Relaxed structures: amorphous Ge13Sb8Se59Te20

A learned potential made each cell by melting and quenching, and DFT then relaxed it at 0 K.

A cell of the glass, with its volume free (Ge13Sb8Se59Te20), relaxed in r2SCAN+rVV10:
100
Lattice="14.691 0 0 0 14.691 0 0 0 14.691" pbc="T T T"
Se 11.212 0.034 0.026
Se 2.897 9.957 0.042
Se 7.883 1.732 0.108
Se 2.293 2.567 0.2
Se 1.665 13.226 0.307
Se 7.262 14.148 0.43
Se 4.027 1.076 0.827
Se 5.415 4.651 1.008
Sb 4.029 7.829 1.089
Sb 13.874 12.821 1.064
Te 11.289 7.161 1.216
Se 11.947 1.781 1.412
Se 1.879 6.368 1.355
Se 7.028 9.792 1.39
Ge 3.095 4.349 1.592
Ge 2.575 11.569 1.734
Te 9.838 11.819 2.042
Te 13.141 8.982 2.177
Se 7.847 13.371 2.584
Se 9.185 4.189 2.84
Se 4.522 12.384 2.79
Se 13.115 4.386 2.996
Te 0.057 0.819 3.186
Ge 5.565 10.258 3.202
Se 0.77 10.992 3.225
Sb 8.681 8.902 3.444
Se 11.539 12.916 3.548
Te 9.283 1.836 3.572
Se 7.178 6.761 3.55
Se 3.844 8.682 3.563
Se 2.847 3.48 3.781
Se 6.712 1.794 3.946
Sb 10.926 5.749 4.3
Se 13.503 7.188 4.376
Se 2.055 14.645 4.497
Se 7.132 10.344 5.003
Se 13.047 1.12 5.057
Te 4.955 4.255 5.059
Te 12.441 10.943 5.147
Ge 1.218 12.495 5.067
Ge 13.22 3.479 5.161
Ge 7.526 6.774 5.902
Se 6.308 13.266 5.877
Ge 6.381 0.93 6.146
Se 9.655 7.769 6.092
Te 14.479 8.764 6.145
Se 0.562 4.221 6.225
Se 11.299 4.204 6.34
Se 2.929 11.42 6.35
Se 13.861 12.661 6.331
Se 7.679 4.488 6.579
Se 5.623 7.938 6.803
Se 4.398 2.019 6.93
Te 4.183 5.902 7.317
Se 9.823 12.14 7.642
Se 8.071 0.945 7.836
Ge 7.713 13.259 7.803
Te 13.985 6.742 8.034
Se 0.468 0.864 8.179
Ge 0.277 3.217 8.357
Te 2.345 12.357 8.621
Se 4.243 0.232 8.705
Sb 6.616 4.218 9.002
Te 0.463 10.299 9.212
Se 6.255 12.113 9.273
Se 13.024 3.928 9.534
Se 12.474 8.18 9.546
Ge 2.332 1.249 9.627
Se 2.222 3.654 9.677
Se 12.765 13.66 9.703
Ge 10.691 12.519 9.848
Se 8.953 3.31 9.897
Se 7.201 6.54 9.997
Se 8.88 9.739 10.908
Se 3.797 9.971 10.885
Sb 9.364 5.553 11.039
Ge 7.693 11.82 11.138
Te 13.991 11.914 11.144
Te 2.323 7.89 11.242
Se 11.137 10.58 11.176
Se 9.16 13.692 11.236
Sb 13.651 2.553 11.732
Se 2.026 0.478 11.848
Te 13.233 7.133 11.765
Se 5.996 0.467 11.879
Te 3.934 13.499 12.096
Se 5.21 2.604 12.202
Se 11.123 2.679 12.32
Te 5.646 9.071 12.483
Se 3.993 6.613 12.583
Se 6.327 11.615 13.04
Te 0.151 8.932 13.084
Se 8.451 4.761 13.414
Se 14.189 4.254 13.64
Se 13.234 14.213 13.602
Te 9.91 8.585 13.896
Sb 11.697 3.933 14.52
Te 7.716 6.999 14.45
Ge 5.646 2.537 14.578
Se 12.894 10.51 14.636

A cell of the glass, with its volume free (Ge13Sb8Se59Te20), relaxed in r2SCAN+rVV10:
100
Lattice="14.6992 0 0 0 14.6992 0 0 0 14.6992" pbc="T T T"
Se 8.107 11.114 0.203
Se 5.375 2.954 0.288
Se 14.547 7.688 0.386
Se 13.653 14.355 0.36
Sb 11.411 1.236 0.82
Se 4.948 6.683 0.819
Ge 6.086 12.261 0.91
Sb 6.665 8.733 0.999
Se 3.374 14.636 1.024
Te 10.494 6.36 1.106
Sb 7.281 4.518 1.191
Se 8.678 2.287 1.568
Se 13.539 3.989 1.584
Te 1.293 3.307 1.937
Se 4.845 10.592 2.015
Te 13.04 11.248 1.982
Se 10.757 10.212 2.181
Se 6.506 14.196 2.212
Te 2.115 12.873 2.38
Se 3.776 6.202 2.763
Te 1.755 7.806 2.845
Te 0.093 14.62 3.299
Se 10.619 14.226 3.392
Se 7.509 8.86 3.518
Se 4.007 1.824 3.614
Se 6.461 4.822 3.721
Se 13.412 7.663 3.878
Te 9.226 6.983 3.954
Ge 11.289 8.735 3.99
Se 10.533 4.171 4.116
Te 8.074 13.322 4.06
Se 1.326 4.426 4.315
Sb 13.056 12.375 4.579
Te 6.342 2.503 4.742
Te 11.435 1.347 4.983
Ge 2.35 2.447 5.144
Te 5.988 11.405 5.221
Se 2.397 8.589 5.292
Se 0.6 11.218 5.259
Se 1.021 0.52 5.678
Se 11.664 10.162 5.898
Sb 14.223 8.983 6.044
Te 9.103 3.405 6.066
Se 3.152 6.555 6.331
Se 4.009 12.65 6.266
Se 7.952 5.62 6.826
Se 13.867 3.153 7.006
Se 3.258 2.957 7.292
Se 7.49 11.135 7.287
Te 9.64 12.749 7.327
Te 12.267 14.477 7.323
Se 11.811 6.516 7.396
Se 5.199 9.233 8.186
Se 7.01 1.095 8.258
Ge 4.047 11.351 8.282
Ge 1.157 3.218 8.36
Ge 13.26 4.94 8.442
Te 3.218 7.635 8.607
Se 11.012 1.45 8.81
Ge 9.053 0.084 8.974
Se 1.809 11.019 8.992
Se 8.308 5.31 9.111
Se 1.111 14.432 9.063
Se 0.784 5.414 9.211
Ge 10.546 6.159 9.41
Se 13.369 10.742 9.572
Te 7.838 8.487 10.049
Se 4.873 12.729 10.019
Se 0.887 1.78 10.242
Te 5.524 1.522 10.338
Te 5.036 4.149 10.275
Se 11.982 4.533 10.398
Sb 11.206 11.64 10.71
Sb 2.349 12.87 10.74
Se 7.906 10.931 10.768
Se 10.247 7.957 10.907
Se 14.655 7.86 11.322
Se 12.6 13.742 11.326
Se 8.719 14.243 11.289
Ge 13.846 10.01 11.782
Se 6.473 5.189 12.199
Ge 10.777 0.003 12.443
Te 8.482 3.675 12.473
Se 0.551 4.647 12.724
Se 11.808 10.325 12.932
Ge 6.773 10.842 12.859
Se 11.329 2.226 13.004
Se 5.828 8.712 13.095
Se 2.56 5.782 13.235
Ge 1.37 7.832 13.226
Se 2.608 9.862 13.287
Se 0.583 11.118 13.362
Se 5.308 12.668 13.369
Se 11.638 5.68 13.498
Se 2.409 0.1 13.554
Te 0.35 1.53 13.978
Sb 7.355 1.522 14.147
Ge 13.779 5.504 14.435
Se 8.633 7.448 14.391
Se 10.083 13.88 14.575

A cell of the glass, with its volume free (Ge13Sb8Se59Te20), relaxed in r2SCAN+rVV10:
100
Lattice="14.6588 0 0 0 14.6588 0 0 0 14.6588" pbc="T T T"
Se 9.779 7.994 0.052
Se 11.705 13.233 0.123
Se 6.7 5.469 0.229
Se 1.357 3.14 0.412
Ge 3.641 3.66 0.45
Se 9.985 4.082 0.824
Se 5.947 9.248 0.902
Te 3.564 12.812 0.956
Se 5.159 2.051 1.219
Te 2.206 10.263 1.411
Se 13.652 4.884 1.465
Se 12.782 10.019 1.489
Te 0.823 14.407 1.624
Se 3.55 5.626 1.819
Te 10.798 11.772 1.95
Se 8.505 14.188 2.04
Se 13.206 0.93 2.07
Ge 11.481 5.059 2.365
Sb 6.861 12.213 2.411
Se 4.287 9.124 2.587
Ge 13.751 3.029 2.994
Se 10.76 7.204 3.074
Se 4.657 13.355 3.191
Ge 12.789 8.518 3.313
Se 0.066 7.174 3.612
Se 7.881 2.918 3.65
Sb 5.291 2.519 3.793
Se 4.754 5.119 3.804
Te 7.111 7.58 3.89
Se 8.703 9.571 3.879
Ge 8.341 0.664 4.173
Se 11.697 3.558 4.191
Se 1.031 3.25 4.316
Se 7.649 11.526 4.792
Te 1.05 12.356 4.808
Se 2.2 10.091 5.019
Se 10.517 0.568 5.222
Se 12.833 9.709 5.398
Sb 0.697 0.952 5.499
Ge 0.335 8.657 5.484
Se 6.656 14.419 5.478
Te 8.691 5.861 5.593
Se 10.638 7.473 6.191
Te 10.303 12.88 6.232
Se 3.088 1.076 6.481
Se 4.5 12.12 6.662
Se 4.323 7.501 6.958
Te 5.619 4.012 7.142
Se 0.804 12.731 7.331
Se 14.054 1.916 7.615
Se 1.678 4.447 7.592
Se 6.991 9.714 7.598
Se 0.374 7.827 7.69
Ge 3.009 13.619 7.69
Te 6.741 1.554 7.939
Ge 2.451 6.617 8.137
Te 7.736 5.569 8.167
Te 12.068 13.583 8.229
Se 11.522 3.97 8.67
Te 10.385 7.791 8.706
Te 9.168 10.287 8.811
Se 12.418 11.182 8.751
Sb 5.7 11.93 8.961
Se 10.275 1.85 9.214
Sb 2.916 2.765 9.209
Sb 5.339 8.036 9.344
Se 0.695 1.295 9.441
Se 8.651 14.174 9.71
Se 3.777 13.903 9.888
Se 4.092 10.197 10.059
Se 6.555 2.632 10.391
Se 14.392 5.925 10.43
Se 3.137 6.742 10.362
Te 14.6 11.92 10.536
Ge 12.372 4.718 10.714
Se 0.398 9.425 10.765
Ge 7.619 0.765 11.387
Ge 11.122 1.477 11.443
Se 12.427 14.143 11.603
Se 11.062 6.482 11.692
Se 2.234 3.319 11.787
Se 9.002 5.358 11.914
Se 11.335 10.361 12.113
Se 12.685 3.024 12.303
Te 2.029 12.575 12.375
Sb 9.037 9.189 12.514
Te 6.171 11.874 12.467
Sb 10.343 12.747 12.574
Se 4.289 3.982 12.805
Te 0.381 5.852 12.893
Se 6.009 14.351 12.869
Se 9.295 1.394 12.981
Ge 0.373 9.393 13.159
Te 5.668 7.467 13.746
Te 1.459 0.892 13.771
Se 13.521 7.708 13.867
Se 8.146 11.16 14.037
Se 2.504 8.691 14.06
Se 0.275 11.623 14.111
Ge 8.952 5.83 14.254

A cell of the glass, with its volume free (Ge13Sb8Se59Te20), relaxed in r2SCAN+rVV10:
100
Lattice="14.7417 0 0 0 14.7417 0 0 0 14.7417" pbc="T T T"
Se 1.164 7.183 0.191
Se 5.808 14.246 0.381
Se 6.057 10.436 0.503
Se 8.916 12.661 0.503
Se 1.975 0.518 0.581
Sb 6.056 5.52 0.784
Sb 1.671 3.056 1.014
Te 11.359 12.269 1.078
Te 11.034 8.721 1.192
Se 1.365 11.587 1.174
Sb 10.172 2.375 1.266
Sb 6.483 1.785 1.371
Se 7.721 7.246 1.824
Se 3.825 6.116 2.098
Ge 7.605 11.417 2.097
Te 3.814 11.995 2.504
Se 14.373 2.846 2.718
Se 9.786 4.657 2.715
Te 4.093 9.176 2.736
Se 8.491 1.001 2.819
Se 14.493 11.842 2.897
Te 11.579 14.374 3.08
Te 14.353 14.461 3.087
Te 11.702 7.04 3.247
Se 8.926 9.798 3.294
Se 6.391 12.588 3.712
Se 3.183 2.778 3.899
Ge 4.388 4.847 4.041
Se 11.424 3.764 4.147
Se 6.712 4.351 4.149
Se 0.467 5.941 4.08
Se 13.422 8.838 4.108
Se 10.193 11.614 4.253
Ge 1.03 3.689 4.493
Se 2.19 9.351 4.496
Te 2.293 13.043 4.7
Te 10.188 1.714 5.268
Ge 1.949 7.21 5.417
Se 3.975 6.127 5.982
Te 6.722 8.367 6.093
Sb 8.452 11.867 6.239
Se 4.202 13.884 6.199
Se 7.923 14.534 6.28
Se 7.14 5.012 6.379
Te 12.521 9.468 6.393
Se 14.368 11.205 6.403
Se 12.373 1.397 6.582
Se 1.429 3.122 6.763
Se 9.049 8.941 7.261
Se 6.84 2.843 7.523
Se 13.576 7.232 7.54
Se 1.077 7.775 7.615
Se 0.915 14.579 7.608
Se 10.734 4.671 7.79
Se 10.388 12.527 7.936
Se 5.209 8.723 8.041
Ge 2.995 13.574 8.252
Ge 8.875 14.273 8.441
Ge 11.556 2.542 8.46
Te 0.067 4.385 8.51
Se 2.455 11.298 8.762
Ge 0.077 11.575 8.754
Te 6.212 11.137 8.94
Se 3.812 4.787 9.247
Se 14.165 13.793 9.287
Ge 6.095 4.099 9.371
Se 7.396 6.079 9.49
Se 9.871 1.322 9.676
Te 8.363 9.548 9.651
Se 13.477 2.729 9.903
Te 4.495 0.202 9.956
Se 7.237 13.642 10.041
Se 13.475 10.115 10.106
Sb 9.66 4.974 10.154
Se 10.843 7.311 10.396
Se 2.322 1.543 10.993
Ge 3.688 3.453 11.193
Te 12.217 11.984 11.327
Se 6.01 2.873 11.431
Se 0.359 6.706 11.377
Se 1.335 12.745 11.941
Se 3.107 9.253 11.992
Se 11.22 2.381 12.267
Ge 10.316 7.495 12.707
Sb 0.728 8.815 12.91
Te 3.305 11.589 13.034
Se 3.403 4.741 13.178
Se 8.945 9.425 13.15
Ge 1.133 5.515 13.258
Se 9.279 5.514 13.468
Se 5.77 7.071 13.466
Sb 14.078 12.31 13.57
Se 13.677 0.126 13.744
Te 11.118 0.164 13.66
Te 3.946 0.499 13.652
Se 14.704 3.504 13.683
Te 11.713 4.436 13.712
Se 12.368 7.766 13.901
Se 8.173 2.514 14.285
Ge 7.282 8.488 14.584

A cell of the glass, with its volume free (Ge13Sb8Se59Te20), relaxed in r2SCAN+rVV10:
100
Lattice="14.6952 0 0 0 14.6952 0 0 0 14.6952" pbc="T T T"
Ge 9.331 7.108 0.124
Sb 0.744 14.175 0.376
Sb 4.655 14.288 0.383
Sb 0.651 9.031 0.637
Se 13.837 12.063 0.863
Se 2.724 12.562 0.889
Se 4.233 4.958 1.013
Se 12.795 8.542 1.068
Te 7.201 9.954 1.499
Sb 13.535 4.856 1.692
Se 11.448 3.228 2.083
Sb 6.627 5.946 2.092
Se 4.349 1.264 2.354
Se 0.709 3.218 2.497
Se 9.561 6.895 2.517
Se 7.664 3.566 2.646
Se 12.49 0.143 2.907
Sb 2.287 5.341 3.026
Se 8.509 11.543 3.008
Se 10.155 14.407 3.026
Ge 9.772 4.555 3.062
Se 13.286 12.625 3.101
Ge 13.255 8.31 3.39
Te 3.717 11.209 3.656
Se 0.506 9.62 3.859
Se 5.559 0.115 4.032
Se 13.739 6.05 4.009
Se 1.712 0.238 4.293
Se 4.058 3.996 4.419
Se 9.268 0.816 4.846
Se 11.436 8.924 4.821
Ge 3.643 13.586 4.763
Se 3.068 7.561 4.919
Se 10.285 4.904 5.348
Se 6.742 6.835 5.449
Te 8.775 10.701 5.384
Ge 4.494 5.938 5.748
Te 0.113 13.667 5.834
Te 4.888 10.007 5.871
Se 6.851 3.178 6.313
Se 6.688 11.809 6.35
Ge 8.153 5.158 6.369
Te 0.314 9.061 6.373
Te 12.692 10.541 6.38
Se 1.12 3.892 6.554
Te 13.426 3.198 6.752
Te 9.887 14.228 7.038
Se 3.686 13.178 7.165
Se 6.642 14.677 7.928
Te 4.186 0.854 7.989
Se 4.125 5.22 8.014
Ge 7.665 2.094 8.244
Te 0.771 0.067 8.287
Se 10.036 1.757 8.286
Te 1.63 5.817 8.264
Se 9.04 5.752 8.459
Te 12.903 6.157 8.58
Se 10.31 9.607 8.563
Se 6.754 9.052 8.654
Se 13.528 1.67 8.825
Se 2.471 10.436 9.253
Se 13.365 11.885 9.64
Sb 6.925 6.682 9.717
Se 13.939 8.184 9.802
Ge 12.211 9.807 9.946
Te 4.477 11.775 10.003
Ge 8.518 9.602 10.146
Se 6.806 3.256 10.156
Se 11.51 13.232 10.195
Se 12.598 4.563 10.643
Se 3.087 8.521 10.562
Te 3.49 0.714 11.22
Se 1.15 4.08 11.191
Se 8.159 11.65 11.322
Te 3.658 3.898 11.498
Se 8.507 7.68 11.516
Se 5.78 14.393 11.515
Se 9.436 0.807 11.757
Ge 7.208 1.599 11.785
Te 10.503 4.523 12.045
Ge 10.439 11.952 11.974
Se 4.316 6.355 12.113
Se 11.528 9.86 12.221
Se 3.648 11.941 12.423
Se 0.208 13.792 12.53
Te 13.261 1.049 12.552
Ge 2.777 9.743 12.615
Se 0.431 10.019 12.951
Te 0.063 3.17 13.396
Se 11.315 6.239 13.802
Se 3.059 1.227 13.911
Se 6.964 2.496 13.929
Ge 3.396 6.66 14.249
Se 7.296 6.066 14.266
Sb 9.198 1.104 14.371
Se 1.044 6.486 14.53
Te 10.59 12.8 14.471
Se 3.936 8.962 14.603
Se 9.117 9.466 14.584
Se 8.136 13.455 14.685

A cell of the glass, with its volume free (Ge13Sb8Se59Te20), relaxed in r2SCAN+rVV10:
100
Lattice="14.6746 0 0 0 14.6746 0 0 0 14.6746" pbc="T T T"
Se 0.431 4.879 0.04
Se 9.06 0.725 0.066
Se 14.634 0.772 0.146
Se 14.042 13.159 0.051
Te 13.137 9.683 0.566
Se 8.277 4.558 0.737
Se 5.578 9.274 0.745
Se 2.494 11.697 0.726
Se 5.631 13.643 0.864
Se 5.177 6.974 1.012
Sb 9.937 13.087 1.008
Se 2.958 2.14 1.358
Se 10.353 7.422 1.708
Se 11.599 0.856 2.381
Ge 13.961 1.169 2.428
Te 4.407 3.94 2.391
Te 13.587 7.637 2.35
Se 1.467 7.564 2.572
Ge 8.89 5.817 2.662
Se 8.616 10.408 2.862
Se 12.276 11.633 3.013
Se 6.553 2.742 3.056
Se 14.496 3.334 3.204
Se 7.142 6.921 3.837
Se 0.32 14.231 3.849
Se 10.056 4.213 3.974
Se 6.942 13.879 3.961
Se 1.597 10.998 4.448
Sb 10.642 10.089 4.5
Se 11.784 5.724 4.61
Ge 7.734 11.742 4.618
Ge 12.961 13.234 4.605
Se 11.375 0.375 4.675
Ge 1.541 8.645 4.662
Se 5.868 10.424 5.339
Ge 6.3 2.365 5.405
Sb 4.689 13.584 5.517
Se 1.833 4.649 5.656
Se 4.16 1.462 5.849
Se 8.216 1.05 5.865
Te 14.551 3 5.851
Te 8.735 7.46 5.892
Se 14.31 8.031 5.991
Se 3.235 7.674 6.074
Se 9.58 11.846 6.096
Se 6.824 4.387 6.574
Se 13.088 12.217 6.727
Te 12.552 4.789 6.844
Ge 1.284 6.568 6.937
Sb 0.899 11.258 6.945
Se 2.05 13.601 7.208
Se 9.331 2.607 7.403
Ge 5.858 11.068 7.638
Se 6.131 13.409 7.719
Se 10.947 0.945 7.762
Te 6.792 7.667 7.857
Se 11.129 7.709 7.978
Se 3.759 10.396 8.463
Ge 6.15 3.971 8.845
Te 14.075 0.553 8.853
Se 7.495 9.869 8.89
Te 14.546 3.396 9.064
Se 4.109 5.137 9.104
Se 0.904 6.128 9.21
Sb 3.113 12.806 9.536
Se 5.729 1.847 9.694
Te 13.54 8.269 9.774
Sb 3.205 2.767 9.853
Te 9.976 14.519 9.916
Te 10.021 7.479 10.188
Te 1.452 9.122 10.247
Se 12.518 10.702 10.208
Se 7.757 5.169 10.258
Se 1.008 11.696 10.59
Se 1.11 0.15 10.685
Se 11.384 3.742 10.849
Te 12.55 14.263 10.983
Te 10.662 9.848 11.674
Te 8.946 3.509 11.789
Te 8.648 12.267 11.794
Se 6.785 14.127 11.765
Se 4.527 7.652 11.962
Se 2.803 3.629 12.337
Se 4.902 11.375 12.327
Te 12.54 2.499 12.75
Se 3.124 14.636 12.772
Te 0.806 6.688 12.902
Se 8.135 7.731 13.144
Te 13 7.941 13.061
Sb 6.101 6.105 13.371
Ge 4.204 9.421 13.492
Ge 3.767 2.019 13.764
Se 6.082 2.469 13.763
Se 11.872 12.918 13.834
Ge 6.911 0.254 13.973
Ge 4.063 12.827 13.989
Sb 9.928 6.044 14.052
Se 1.918 9.783 14.103
Se 8.491 11.423 14.216
Se 12.855 4.265 14.668
